Relaxed structures from a DFT study of Ni-Al divacancy in Ni2Al3 (P-3m1)

They can include metastable forms and reference structures, such as a clean host or a free molecule. Learned potentials proposed many of the starting structures, and made any amorphous part.

A periodic cell (Al80Ni53), relaxed in r2SCAN:
133
Lattice="-6.009 -10.4079 0 -12.018 0 0 0 0 -14.5993" pbc="T T T"
Al -12.018 -6.932 -14.595
Al -8.015 -6.935 -14.597
Al -4.003 -6.935 -14.597
Al -14.017 -3.47 -14.595
Al -10.019 -3.47 -14.595
Al 0 -0.002 -14.597
Ni -14.02 -8.09 -13.884
Ni -10.017 -8.09 -13.884
Ni -6.009 -8.094 -13.886
Ni -12.018 -4.624 -13.874
Ni -8.016 -4.625 -13.884
Ni -4.003 -4.625 -13.884
Ni -10.018 -1.158 -13.884
Ni -6.009 -1.155 -13.888
Ni -2.001 -1.158 -13.884
Al -16.023 -9.25 -12.891
Al -8.013 -9.25 -12.891
Al -12.018 -9.248 -12.886
Al -14 -5.769 -12.872
Al -10.036 -5.769 -12.872
Al -6.009 -5.78 -12.891
Al -12.018 -2.336 -12.872
Al -8.014 -2.312 -12.886
Al -4.005 -2.312 -12.886
Al -14.022 -8.098 -11.445
Al -10.015 -8.098 -11.445
Al -6.009 -8.094 -11.447
Al -12.018 -4.624 -11.357
Al -8.008 -4.622 -11.445
Al -4.01 -4.622 -11.445
Al -10.011 -1.152 -11.445
Al -6.009 -1.155 -11.443
Al -2.007 -1.152 -11.445
Ni -16.024 -9.25 -10.45
Ni -8.013 -9.25 -10.45
Ni -6.009 -5.78 -10.45
Ni -12.018 -9.252 -10.445
Ni -14.029 -5.785 -10.41
Ni -10.007 -5.786 -10.41
Ni -12.018 -2.302 -10.411
Ni -8.011 -2.311 -10.445
Ni -4.008 -2.311 -10.445
Al -12.018 -6.905 -9.784
Al -13.993 -3.484 -9.784
Al -10.043 -3.484 -9.784
Al -14.024 -10.405 -9.726
Al -10.012 -10.405 -9.726
Al -6.009 -10.388 -9.744
Al -7.996 -6.946 -9.744
Al -4.022 -6.946 -9.744
Al -6.009 -3.471 -9.726
Ni -14.006 -8.079 -9.021
Ni -10.031 -8.079 -9.021
Ni -6.009 -8.094 -9.022
Ni -8.033 -4.618 -9.021
Ni -3.986 -4.618 -9.021
Ni -10.02 -1.176 -9.021
Ni -6.009 -1.155 -9.018
Ni -1.998 -1.176 -9.021
Al -16.021 -9.252 -8.024
Al -12.018 -9.254 -8.024
Al -8.015 -9.252 -8.024
Al -14.118 -5.837 -7.987
Al -9.918 -5.837 -7.987
Al -6.009 -5.777 -8.024
Al -8.008 -2.309 -8.024
Al -4.01 -2.309 -8.024
Al -12.018 -2.199 -7.987
Al -14.022 -8.113 -6.571
Al -10.015 -8.113 -6.571
Al -6.009 -8.094 -6.579
Al -7.995 -4.615 -6.571
Al -4.024 -4.615 -6.571
Al -6.009 -1.155 -6.575
Al -9.998 -1.145 -6.571
Al -2.02 -1.145 -6.571
Ni -16.024 -9.25 -5.575
Ni -12.018 -9.249 -5.578
Ni -8.012 -9.25 -5.575
Ni -14.068 -5.808 -5.588
Ni -9.968 -5.808 -5.588
Ni -6.009 -5.781 -5.575
Ni -12.018 -2.257 -5.588
Ni -8.013 -2.312 -5.578
Ni -4.005 -2.312 -5.578
Al -12.018 -6.895 -4.974
Al -13.985 -3.489 -4.974
Al -10.052 -3.489 -4.974
Al -6.009 -10.404 -4.854
Al -8.011 -6.938 -4.854
Al -4.008 -6.938 -4.854
Al -6.009 -3.466 -4.851
Al -8.011 0.001 -4.851
Al -4.008 0.001 -4.851
Ni -14.011 -8.092 -4.152
Ni -10.025 -8.092 -4.152
Ni -6.009 -8.093 -4.153
Ni -12.019 -4.624 -4.187
Ni -8.018 -4.617 -4.152
Ni -4 -4.617 -4.152
Ni -10.012 -1.164 -4.152
Ni -6.009 -1.155 -4.151
Ni -2.007 -1.164 -4.152
Al -16.019 -9.253 -3.153
Al -8.017 -9.253 -3.153
Al -12.018 -9.234 -3.156
Al -14.002 -5.769 -3.171
Al -10.035 -5.769 -3.171
Al -6.009 -5.775 -3.153
Al -12.018 -2.334 -3.171
Al -8.026 -2.319 -3.156
Al -3.992 -2.319 -3.156
Al -14.02 -8.084 -1.712
Al -10.016 -8.084 -1.712
Al -6.009 -8.094 -1.712
Al -12.018 -4.624 -1.718
Al -8.021 -4.628 -1.712
Al -3.998 -4.628 -1.712
Al -10.023 -1.16 -1.712
Al -6.009 -1.155 -1.717
Al -1.996 -1.16 -1.712
Ni -16.025 -9.249 -0.712
Ni -12.018 -9.248 -0.71
Ni -8.011 -9.249 -0.712
Ni -14.019 -5.779 -0.712
Ni -10.017 -5.779 -0.713
Ni -6.009 -5.782 -0.712
Ni -12.018 -2.314 -0.712
Ni -8.014 -2.312 -0.71
Ni -4.005 -2.312 -0.71
Al -14.021 -10.406 -0.004
Al -10.015 -10.406 -0.004
Al -6.009 -3.468 -0.004

A periodic cell (Al80Ni53), relaxed in r2SCAN:
133
Lattice="-6.009 -10.4079 0 -12.018 0 0 0 0 -14.5993" pbc="T T T"
Ni -14.022 -8.094 -13.883
Ni -10.015 -8.098 -13.894
Ni -6.011 -8.093 -13.886
Ni -12.021 -4.623 -13.896
Ni -8.008 -4.623 -13.894
Ni -4.007 -4.625 -13.885
Ni -10.015 -1.154 -13.883
Ni -6.008 -1.156 -13.888
Ni -2.003 -1.154 -13.885
Al -16.024 -9.251 -12.884
Al -8.011 -9.25 -12.887
Al -12.016 -9.248 -12.886
Al -14.022 -5.782 -12.887
Al -10.01 -5.784 -12.902
Al -6.009 -5.782 -12.887
Al -12.018 -2.31 -12.887
Al -8.013 -2.314 -12.886
Al -4.003 -2.313 -12.885
Al -12.012 -4.628 -11.479
Al -14.025 -8.091 -11.438
Al -10.008 -8.093 -11.442
Al -6.004 -8.097 -11.437
Al -8.009 -4.631 -11.442
Al -4.004 -4.631 -11.436
Al -10.02 -1.153 -11.438
Al -6.004 -1.158 -11.441
Al -1.997 -1.154 -11.436
Ni -10.001 -5.789 -10.473
Ni -12.012 -9.251 -10.445
Ni -8.006 -9.251 -10.441
Ni -16.025 -9.25 -10.438
Ni -14.021 -5.785 -10.432
Ni -6.005 -5.786 -10.441
Ni -12.015 -2.31 -10.432
Ni -8.008 -2.317 -10.445
Ni -4.002 -2.314 -10.442
Al -14.022 -10.406 -9.734
Al -10.008 -10.406 -9.72
Al -16.008 -6.933 -9.691
Al -12.014 -6.939 -9.745
Al -8.012 -6.937 -9.725
Al -14.011 -3.474 -9.731
Al -10.012 -3.471 -9.745
Al -6.006 -3.474 -9.72
Al -12.014 -0.015 -9.691
Ni -11.997 -4.637 -9.13
Ni -14.01 -8.09 -9.015
Ni -10.016 -8.079 -9.006
Ni -6.004 -8.097 -9.018
Ni -8.025 -4.631 -9.006
Ni -3.991 -4.624 -9.014
Ni -10.013 -1.167 -9.015
Ni -6.007 -1.157 -9.02
Ni -1.996 -1.169 -9.014
Al -16.012 -9.257 -8.013
Al -12.032 -9.255 -8.022
Al -8.005 -9.258 -8.022
Al -5.999 -5.784 -8.022
Al -13.863 -5.697 -7.952
Al -10.097 -5.734 -8.033
Al -12.011 -2.491 -7.952
Al -8.015 -2.297 -8.022
Al -3.998 -2.316 -8.013
Al -14.022 -8.057 -6.579
Al -10.011 -8.125 -6.588
Al -6.012 -8.092 -6.574
Al -3.991 -4.655 -6.583
Al -7.983 -4.613 -6.588
Al -10.047 -1.172 -6.579
Al -6.01 -1.155 -6.576
Al -1.969 -1.153 -6.583
Ni -16.025 -9.25 -5.579
Ni -12.01 -9.219 -5.58
Ni -8.025 -9.219 -5.58
Ni -6.042 -5.786 -5.58
Ni -8.035 -2.334 -5.58
Ni -4.001 -2.314 -5.58
Ni -14.047 -5.811 -5.538
Ni -12.005 -2.275 -5.538
Al -13.992 -3.485 -4.995
Al -6.016 -10.397 -4.854
Al -11.986 -6.866 -4.895
Al -4.018 -6.937 -4.854
Al -10.06 -3.532 -4.895
Al -5.999 -3.462 -4.875
Al -8.009 -0.001 -4.888
Al -4.006 -0.01 -4.875
Al -8.06 -6.909 -4.822
Ni -14.022 -8.101 -4.152
Ni -10.031 -8.104 -4.167
Ni -6.017 -8.089 -4.152
Ni -8.011 -4.605 -4.167
Ni -4.006 -4.618 -4.155
Ni -10.009 -1.151 -4.152
Ni -6.011 -1.154 -4.156
Ni -2.009 -1.158 -4.155
Ni -12.064 -4.598 -4.134
Al -16.021 -9.252 -3.155
Al -8.019 -9.255 -3.156
Al -12.028 -9.247 -3.158
Al -10.043 -5.765 -3.248
Al -6.008 -5.773 -3.156
Al -8.02 -2.305 -3.158
Al -3.994 -2.318 -3.161
Al -14.026 -5.778 -3.148
Al -12.023 -2.309 -3.148
Al -14.022 -8.092 -1.711
Al -10.019 -8.066 -1.728
Al -6.012 -8.092 -1.714
Al -12.005 -4.632 -1.719
Al -8.038 -4.635 -1.728
Al -4.008 -4.622 -1.711
Al -10.017 -1.156 -1.711
Al -6.006 -1.157 -1.715
Al -2.006 -1.154 -1.711
Ni -16.025 -9.25 -0.71
Ni -12.017 -9.247 -0.714
Ni -8.016 -9.247 -0.715
Ni -14.022 -5.781 -0.713
Ni -10.017 -5.78 -0.725
Ni -6.014 -5.78 -0.715
Ni -12.019 -2.311 -0.713
Ni -8.015 -2.314 -0.714
Ni -4.005 -2.312 -0.713
Al -10.016 -10.406 -0.006
Al -6.011 -10.406 -0.003
Al -12.017 -6.934 -0.002
Al -8.016 -6.935 -0.01
Al -4.007 -6.936 -0.003
Al -10.017 -3.471 -0.002
Al -6.01 -3.467 -0.006
Al -2.002 -3.469 0
Al -8.011 0 -0.002

A periodic cell (Al80Ni53), relaxed in r2SCAN:
133
Lattice="-6.009 -10.4079 0 -12.018 0 0 0 0 -14.5993" pbc="T T T"
Al -6.009 -10.406 -14.596
Al -12.017 -6.932 -14.594
Al -4.006 -6.936 -14.596
Al -14.018 -3.469 -14.593
Al -10.019 -3.471 -14.594
Ni -14.021 -8.093 -13.885
Ni -10.015 -8.095 -13.889
Ni -6.01 -8.093 -13.883
Ni -12.021 -4.622 -13.876
Ni -8.011 -4.623 -13.889
Ni -4.008 -4.623 -13.884
Ni -10.015 -1.155 -13.885
Ni -6.009 -1.155 -13.894
Ni -2.005 -1.154 -13.884
Al -16.028 -9.248 -12.889
Al -12.014 -9.246 -12.886
Al -8.012 -9.246 -12.888
Al -14.007 -5.771 -12.872
Al -10.028 -5.773 -12.878
Al -6.012 -5.782 -12.888
Al -12.02 -2.328 -12.872
Al -8.013 -2.316 -12.886
Al -4.005 -2.312 -12.886
Al -14.033 -8.099 -11.442
Al -10.001 -8.095 -11.436
Al -6.009 -8.093 -11.435
Al -12.016 -4.625 -11.362
Al -8.003 -4.635 -11.436
Al -4.022 -4.629 -11.439
Al -6.007 -1.156 -11.442
Al -10.016 -1.141 -11.443
Al -2.006 -1.138 -11.439
Ni -12.015 -9.255 -10.445
Ni -16.024 -9.249 -10.436
Ni -8.012 -9.246 -10.434
Ni -14.045 -5.793 -10.434
Ni -9.992 -5.794 -10.441
Ni -6.012 -5.782 -10.434
Ni -12.02 -2.284 -10.434
Ni -8.006 -2.312 -10.445
Ni -4.014 -2.306 -10.442
Al -12.02 -6.902 -9.819
Al -13.991 -3.485 -9.811
Al -10.046 -3.484 -9.819
Al -14.029 -10.402 -9.719
Al -10.006 -10.396 -9.701
Al -16.018 -6.936 -9.683
Al -8.017 -6.934 -9.681
Al -6.013 -3.48 -9.701
Al -12.016 -0.004 -9.683
Ni -13.994 -8.059 -9.017
Ni -6.009 -8.093 -9.017
Ni -10.041 -8.039 -8.993
Ni -8.071 -4.629 -8.993
Ni -3.959 -4.619 -9.014
Ni -10.031 -1.195 -9.017
Ni -6.01 -1.155 -9.019
Ni -1.984 -1.198 -9.014
Al -16.012 -9.257 -8.02
Al -8.004 -9.262 -8.024
Al -12.036 -9.24 -8.024
Al -5.994 -5.781 -8.025
Al -13.797 -5.669 -7.975
Al -10.276 -5.629 -7.972
Al -12.002 -2.561 -7.975
Al -8.03 -2.301 -8.024
Al -3.992 -2.319 -8.014
Al -9.999 -8.155 -6.595
Al -14.037 -8.068 -6.585
Al -6.008 -8.094 -6.576
Al -3.995 -4.658 -6.586
Ni -11.999 -4.635 -6.565
Al -7.951 -4.607 -6.595
Al -10.045 -1.153 -6.585
Al -6.013 -1.153 -6.58
Al -1.967 -1.147 -6.586
Ni -16.027 -9.248 -5.587
Ni -12.011 -9.21 -5.582
Ni -8.016 -9.22 -5.582
Ni -14.021 -5.795 -5.559
Ni -6.036 -5.791 -5.582
Ni -12.006 -2.304 -5.559
Ni -8.043 -2.337 -5.582
Ni -3.998 -2.316 -5.58
Al -11.907 -6.799 -5.064
Al -10.079 -3.633 -5.064
Al -13.992 -3.484 -4.998
Al -4.003 -6.933 -4.86
Al -5.998 -3.461 -4.872
Al -8.011 0.001 -4.883
Al -4.006 -0.011 -4.873
Al -0.001 -0.003 -4.859
Al -8.055 -6.912 -4.805
Ni -13.995 -8.082 -4.167
Ni -10.029 -8.101 -4.173
Ni -6.006 -8.095 -4.156
Ni -8.013 -4.608 -4.173
Ni -3.997 -4.618 -4.158
Ni -10.012 -1.183 -4.167
Ni -6.013 -1.152 -4.162
Ni -2.004 -1.165 -4.158
Ni -12.059 -4.6 -4.113
Al -16.011 -9.257 -3.167
Al -8.015 -9.259 -3.158
Al -12.021 -9.225 -3.167
Al -14 -5.78 -3.153
Al -10.046 -5.762 -3.236
Al -6.002 -5.773 -3.158
Al -12.008 -2.329 -3.153
Al -8.035 -2.321 -3.167
Al -3.994 -2.318 -3.162
Al -14.022 -8.088 -1.716
Al -10.015 -8.066 -1.727
Al -6.008 -8.094 -1.716
Al -12.008 -4.63 -1.703
Al -8.036 -4.638 -1.727
Al -3.999 -4.628 -1.713
Al -10.019 -1.157 -1.716
Al -6.013 -1.153 -1.724
Al -1.996 -1.159 -1.713
Ni -16.023 -9.25 -0.715
Ni -12.018 -9.245 -0.716
Ni -8.013 -9.246 -0.714
Ni -14.024 -5.784 -0.702
Ni -10.014 -5.781 -0.712
Ni -6.012 -5.781 -0.714
Ni -12.017 -2.306 -0.702
Ni -8.016 -2.314 -0.716
Ni -4.004 -2.312 -0.717
Al -14.02 -10.406 -0.003
Al -10.015 -10.404 -0.011
Al -8.016 -6.934 -0.003
Al -6.011 -3.468 -0.011

A periodic cell (Al80Ni53), relaxed in r2SCAN:
133
Lattice="-6.009 -10.4079 0 -12.018 0 0 0 0 -14.5993" pbc="T T T"
Al -16.022 -6.938 -14.593
Al -8.015 -6.938 -14.593
Al -14.018 -3.471 -14.591
Al -10.018 -3.47 -14.591
Al -6.009 -3.47 -14.595
Al -8.012 0.001 -14.597
Al -4.006 0.001 -14.597
Al 0 0 -14.579
Ni -14.017 -8.093 -13.889
Ni -10.019 -8.093 -13.888
Ni -6.009 -8.092 -13.885
Ni -12.018 -4.629 -13.884
Ni -8.015 -4.626 -13.883
Ni -4.003 -4.626 -13.883
Ni -10.014 -1.158 -13.886
Ni -6.009 -1.155 -13.885
Ni -2.005 -1.158 -13.886
Al -16.009 -9.243 -12.884
Al -12.018 -9.25 -12.888
Al -8.027 -9.243 -12.884
Al -13.998 -5.776 -12.879
Al -10.037 -5.776 -12.879
Al -6.009 -5.782 -12.885
Al -12.018 -2.347 -12.875
Al -8.008 -2.313 -12.882
Al -4.01 -2.313 -12.882
Al -13.98 -8.076 -11.432
Al -10.057 -8.076 -11.431
Al -6.009 -8.102 -11.448
Al -12.018 -4.67 -11.352
Al -8.017 -4.629 -11.441
Al -4 -4.629 -11.441
Al -10.012 -1.154 -11.448
Al -2.006 -1.155 -11.448
Al -6.009 -1.137 -11.433
Ni -16.03 -9.261 -10.45
Ni -8.006 -9.261 -10.45
Ni -14.043 -5.807 -10.455
Ni -9.992 -5.807 -10.454
Ni -12.019 -9.22 -10.443
Ni -6.009 -5.782 -10.443
Ni -12.018 -2.292 -10.445
Ni -8.015 -2.314 -10.442
Ni -4.003 -2.314 -10.442
Al -13.972 -3.511 -9.771
Al -10.064 -3.511 -9.771
Al -14.019 -10.4 -9.728
Al -10.017 -10.4 -9.728
Al -6.009 -10.398 -9.729
Al -16.028 -6.95 -9.726
Al -8.008 -6.95 -9.725
Al -6.009 -3.471 -9.734
Ni -14.007 -8.079 -9.022
Ni -10.029 -8.079 -9.022
Ni -6.009 -8.096 -9.021
Ni -8.03 -4.619 -9.014
Ni -3.988 -4.619 -9.014
Ni -10.024 -1.187 -9.021
Ni -6.009 -1.161 -9.013
Ni -1.994 -1.187 -9.021
Al -16.011 -9.251 -8.029
Al -8.025 -9.251 -8.029
Al -12.018 -9.198 -8.039
Al -14.017 -5.824 -8.041
Al -10.019 -5.824 -8.041
Al -6.009 -5.775 -8.02
Al -12.018 -2.257 -8.018
Al -8.014 -2.315 -8.022
Al -4.004 -2.315 -8.022
Al -14.019 -8.103 -6.582
Al -10.017 -8.103 -6.582
Al -6.009 -8.097 -6.585
Al -12.018 -4.609 -6.555
Al -8.016 -4.625 -6.58
Al -4.002 -4.625 -6.58
Al -10.002 -1.148 -6.576
Al -6.009 -1.137 -6.584
Al -2.016 -1.148 -6.576
Ni -16.023 -9.249 -5.58
Ni -12.018 -9.245 -5.579
Ni -8.013 -9.249 -5.58
Ni -14.005 -5.773 -5.599
Ni -10.031 -5.773 -5.599
Ni -6.009 -5.782 -5.578
Ni -12.018 -2.317 -5.589
Ni -8.012 -2.31 -5.578
Ni -4.006 -2.31 -5.578
Al -14.019 -10.405 -4.866
Al -10.017 -10.405 -4.866
Al -16.019 -6.934 -4.879
Al -12.018 -6.936 -4.854
Al -8.017 -6.934 -4.879
Al -10.014 -3.466 -4.857
Al -6.009 -3.467 -4.879
Al -2.004 -3.466 -4.857
Al 0 0.001 -4.875
Ni -14.021 -8.09 -4.159
Ni -10.015 -8.09 -4.159
Ni -6.009 -8.092 -4.157
Ni -8.015 -4.625 -4.156
Ni -4.004 -4.625 -4.157
Ni -10.016 -1.154 -4.154
Ni -6.009 -1.155 -4.154
Ni -2.002 -1.154 -4.154
Ni -12.018 -4.622 -4.14
Al -16.024 -9.247 -3.157
Al -12.018 -9.249 -3.155
Al -8.012 -9.247 -3.157
Al -14.019 -5.78 -3.159
Al -10.017 -5.78 -3.159
Al -6.009 -5.781 -3.157
Al -12.018 -2.313 -3.155
Al -8.011 -2.313 -3.154
Al -4.008 -2.313 -3.154
Al -14.022 -8.092 -1.713
Al -10.014 -8.092 -1.712
Al -6.009 -8.096 -1.71
Al -12.018 -4.625 -1.706
Al -8.015 -4.628 -1.71
Al -4.003 -4.628 -1.71
Al -10.018 -1.154 -1.71
Al -6.009 -1.154 -1.71
Al -2 -1.154 -1.71
Ni -16.025 -9.251 -0.712
Ni -12.018 -9.252 -0.715
Ni -8.011 -9.251 -0.712
Ni -14.023 -5.782 -0.708
Ni -10.013 -5.782 -0.708
Ni -6.009 -5.781 -0.712
Ni -12.018 -2.309 -0.708
Ni -8.012 -2.314 -0.711
Ni -4.006 -2.314 -0.711
Al -12.018 -6.937 -0.008

A periodic cell (Al80Ni53), relaxed in r2SCAN:
133
Lattice="-6.009 -10.4079 0 -12.018 0 0 0 0 -14.5993" pbc="T T T"
Al -16.017 -6.948 -14.58
Al -8.005 -6.95 -14.58
Al -5.997 -3.488 -14.573
Al -8.011 0 -14.593
Ni -13.957 -8.066 -13.854
Ni -10.056 -8.081 -13.879
Ni -6.003 -8.096 -13.888
Ni -8.053 -4.623 -13.884
Ni -10.021 -1.18 -13.885
Ni -6.005 -1.171 -13.887
Ni -1.991 -1.181 -13.886
Ni -3.933 -4.633 -13.848
Al -11.997 -9.354 -12.908
Al -16.024 -9.259 -12.89
Al -8.002 -9.27 -12.891
Al -13.977 -5.781 -12.895
Al -10.015 -5.775 -12.892
Al -6.018 -5.785 -12.888
Al -8.018 -2.319 -12.887
Al -3.998 -2.3 -12.889
Al -12.015 -2.227 -12.849
Ni -11.998 -7.061 -12.184
Al -14.046 -8.157 -11.411
Al -9.951 -8.14 -11.422
Al -6.006 -8.091 -11.442
Al -8.018 -4.646 -11.447
Al -4.057 -4.605 -11.439
Al -6.01 -1.18 -11.433
Al -2.011 -1.168 -11.43
Al -10.009 -1.141 -11.435
Ni -12.021 -9.212 -10.45
Ni -10.077 -5.828 -10.485
Ni -8.011 -9.254 -10.441
Ni -16.012 -9.214 -10.441
Ni -5.992 -5.788 -10.444
Ni -12.037 -2.285 -10.44
Ni -8.021 -2.322 -10.444
Ni -3.995 -2.337 -10.439
Al -10.052 -3.486 -9.864
Al -13.99 -3.522 -9.75
Al -18.022 -10.406 -9.735
Al -15.989 -6.909 -9.672
Al -12.111 -6.867 -9.724
Al -8.029 -6.93 -9.737
Al -6.028 -3.469 -9.728
Al -8.011 -0.018 -9.72
Al -4.014 -0.009 -9.727
Ni -14.036 -8.127 -8.994
Ni -10.028 -8.101 -9.007
Ni -6.015 -8.094 -9.022
Ni -11.986 -4.585 -9.002
Ni -8.04 -4.624 -9.035
Ni -4.015 -4.607 -9.028
Ni -10.018 -1.161 -9.019
Ni -6.011 -1.155 -9.02
Ni -2.01 -1.149 -9.013
Al -14.009 -5.763 -8.101
Al -16.037 -9.264 -8.011
Al -12.021 -9.242 -8.018
Al -8.015 -9.248 -8.017
Al -10.032 -5.78 -8.042
Al -6.025 -5.783 -8.025
Al -12.017 -2.304 -8.024
Al -8.036 -2.321 -8.027
Al -3.998 -2.307 -8.019
Al -14.025 -8.071 -6.578
Al -10.018 -8.087 -6.575
Al -6.01 -8.093 -6.575
Al -12.032 -4.629 -6.579
Al -8.027 -4.63 -6.585
Al -3.989 -4.636 -6.591
Al -10.018 -1.157 -6.571
Al -6.016 -1.155 -6.582
Al -2 -1.156 -6.573
Ni -16.026 -9.248 -5.57
Ni -12.02 -9.248 -5.577
Ni -8.012 -9.249 -5.572
Ni -14.022 -5.778 -5.585
Ni -10.019 -5.779 -5.584
Ni -6.009 -5.78 -5.587
Ni -12.018 -2.312 -5.575
Ni -8.015 -2.314 -5.585
Ni -4.005 -2.313 -5.58
Al -14.021 -10.406 -4.869
Al -12.021 -6.931 -4.864
Al -8.014 -6.935 -4.867
Al -4.003 -6.934 -4.871
Al -14.018 -3.47 -4.866
Al -10.019 -3.469 -4.863
Al -6.009 -3.468 -4.877
Al -4.007 0.001 -4.868
Al 0 0 -4.86
Ni -14.02 -8.093 -4.153
Ni -10.016 -8.091 -4.152
Ni -8.011 -4.624 -4.161
Ni -4.008 -4.622 -4.161
Ni -6.008 -1.157 -4.158
Ni -6.008 -8.092 -4.144
Ni -12.016 -4.621 -4.145
Ni -10.015 -1.156 -4.147
Ni -2.002 -1.157 -4.146
Al -16.016 -9.244 -3.151
Al -12.019 -9.249 -3.157
Al -8.014 -9.246 -3.152
Al -14.008 -5.768 -3.158
Al -10.026 -5.766 -3.154
Al -6.003 -5.779 -3.161
Al -8.011 -2.315 -3.157
Al -4.003 -2.319 -3.153
Al -12.015 -2.332 -3.14
Al -14.013 -8.087 -1.706
Al -10.014 -8.088 -1.712
Al -6.005 -8.088 -1.706
Al -7.984 -4.624 -1.717
Al -4.015 -4.629 -1.706
Al -6.006 -1.164 -1.712
Al -2.003 -1.151 -1.711
Al -10.002 -1.146 -1.71
Al -12.015 -4.625 -1.644
Ni -16.01 -9.245 -0.706
Ni -12.015 -9.248 -0.724
Ni -8.015 -9.246 -0.711
Ni -14.048 -5.785 -0.73
Ni -9.973 -5.78 -0.724
Ni -5.999 -5.784 -0.703
Ni -12.011 -2.295 -0.683
Ni -7.999 -2.314 -0.71
Ni -4.002 -2.321 -0.706
Al -12.006 -6.849 -0.063
Al -13.976 -3.483 -0.071
Al -10.038 -3.479 -0.084
Al -6.005 -10.39 -0.004
Al -3.996 -0.004 -0.008

A periodic cell (Al80Ni53), relaxed in r2SCAN:
133
Lattice="-6.009 -10.4079 0 -12.018 0 0 0 0 -14.5993" pbc="T T T"
Al -16.02 -6.94 -14.588
Al -8.017 -6.94 -14.588
Al -14.018 -3.472 -14.594
Al -10.019 -3.472 -14.594
Al -6.01 -3.466 -14.597
Al -0.001 -0.002 -14.559
Ni -14.004 -8.098 -13.863
Ni -10.033 -8.098 -13.863
Ni -6.01 -8.091 -13.879
Ni -12.018 -4.637 -13.87
Ni -8.01 -4.624 -13.892
Ni -4.009 -4.624 -13.892
Ni -10.013 -1.159 -13.882
Ni -2.006 -1.159 -13.882
Ni -6.01 -1.149 -13.88
Al -12.019 -9.273 -12.932
Al -15.995 -9.236 -12.871
Al -8.042 -9.236 -12.871
Al -14.019 -5.759 -12.88
Al -10.018 -5.759 -12.88
Al -6.01 -5.782 -12.886
Al -12.018 -2.374 -12.855
Al -8.024 -2.318 -12.891
Al -3.995 -2.318 -12.891
Al -6.01 -8.112 -11.445
Al -13.914 -8.043 -11.395
Al -10.124 -8.043 -11.394
Al -8.004 -4.618 -11.444
Al -4.015 -4.619 -11.444
Al -6.01 -1.202 -11.444
Al -10.016 -1.146 -11.444
Al -2.003 -1.146 -11.444
Al -12.018 -4.755 -11.28
Ni -14.069 -5.798 -10.454
Ni -9.968 -5.798 -10.454
Ni -15.99 -9.255 -10.447
Ni -8.047 -9.255 -10.447
Ni -6.01 -5.779 -10.442
Ni -12.019 -2.306 -10.441
Ni -7.998 -2.282 -10.447
Ni -4.021 -2.282 -10.447
Al -13.994 -3.49 -9.793
Al -10.042 -3.49 -9.793
Al -13.995 -10.386 -9.674
Al -10.042 -10.386 -9.674
Al -6.009 -10.393 -9.747
Ni -12.018 -6.937 -9.732
Al -7.987 -6.938 -9.733
Al -4.032 -6.938 -9.733
Al -6.01 -3.483 -9.719
Ni -14.069 -8.078 -9.012
Ni -9.968 -8.078 -9.012
Ni -6.01 -8.098 -9.024
Ni -8.047 -4.621 -9.019
Ni -3.972 -4.621 -9.019
Ni -10.03 -1.187 -9.019
Ni -6.01 -1.163 -9.025
Ni -1.989 -1.187 -9.019
Al -12.018 -9.121 -8.186
Al -13.914 -5.833 -8.072
Al -10.124 -5.833 -8.072
Al -16.033 -9.258 -8.022
Al -8.004 -9.258 -8.022
Al -6.01 -5.764 -8.021
Al -12.018 -2.266 -8.022
Al -8.012 -2.322 -8.023
Al -4.007 -2.322 -8.023
Al -14.019 -8.117 -6.586
Al -10.018 -8.117 -6.586
Al -6.01 -8.094 -6.58
Al -8.042 -4.64 -6.595
Al -3.978 -4.64 -6.595
Al -10.004 -1.151 -6.575
Al -2.015 -1.151 -6.575
Al -6.009 -1.094 -6.612
Al -12.018 -4.604 -6.534
Ni -16.027 -9.252 -5.574
Ni -8.01 -9.252 -5.574
Ni -12.018 -9.239 -5.596
Ni -14.004 -5.778 -5.603
Ni -10.033 -5.778 -5.603
Ni -6.01 -5.785 -5.587
Ni -12.018 -2.319 -5.586
Ni -8.015 -2.309 -5.585
Ni -4.004 -2.309 -5.585
Al -14.018 -10.404 -4.872
Al -10.019 -10.404 -4.872
Al -16.02 -6.937 -4.878
Al -12.018 -6.939 -4.866
Al -8.017 -6.936 -4.878
Al -10.014 -3.467 -4.851
Al -6.009 -3.467 -4.908
Al -2.005 -3.467 -4.851
Al -0.001 -0.002 -4.87
Ni -14.025 -8.091 -4.16
Ni -10.012 -8.091 -4.16
Ni -6.01 -8.094 -4.152
Ni -8.013 -4.627 -4.166
Ni -4.006 -4.627 -4.166
Ni -6.01 -1.157 -4.171
Ni -12.018 -4.622 -4.13
Ni -10.017 -1.155 -4.15
Ni -2.002 -1.155 -4.15
Al -16.023 -9.247 -3.151
Al -12.018 -9.246 -3.169
Al -8.014 -9.247 -3.151
Al -14.019 -5.784 -3.16
Al -10.018 -5.784 -3.16
Al -6.01 -5.781 -3.162
Al -8.008 -2.313 -3.16
Al -4.011 -2.313 -3.16
Al -12.018 -2.315 -3.149
Al -14.019 -8.092 -1.707
Al -10.018 -8.092 -1.707
Al -6.01 -8.095 -1.704
Al -12.018 -4.63 -1.698
Al -8.014 -4.629 -1.715
Al -4.005 -4.629 -1.715
Al -10.02 -1.155 -1.707
Al -6.01 -1.153 -1.718
Al -1.999 -1.155 -1.707
Ni -12.018 -9.254 -0.737
Ni -16.024 -9.25 -0.701
Ni -8.013 -9.25 -0.701
Ni -14.025 -5.786 -0.707
Ni -10.012 -5.786 -0.707
Ni -6.01 -5.783 -0.715
Ni -12.018 -2.311 -0.696
Ni -8.011 -2.313 -0.717
Ni -4.008 -2.313 -0.717
Al -12.018 -6.937 -0.001
Al -8.014 -0.001 -0.016
Al -4.005 -0.001 -0.016
